Relaxed structures: Im-3m Cs(110) on F-43m BP(110)

1 cell of Cs(110) on 2 of BP(110), with [1-11] along [1-1-2]; the film is strained by +3.9% and +3.9% in the plane and −2.0% along its normal. The learned potential PET-MAD placed the film on the substrate, for up to three pairs of terminations. DFT then relaxed up to 6 Å on each side of the interface, with the rest of the substrate held and the rest of the film rigid, and the same atoms of each slab alone.

The strained slab of Im-3m Cs(110) alone (Cs3), relaxed in r2SCAN+rVV10:
3
Lattice="3.201 4.527 0 -3.201 4.527 0 0 0 21.6" pbc="T T F"
Cs -0.035 2.388 6.535
Cs -0.035 6.915 10.803
Cs -0.034 2.387 15.065
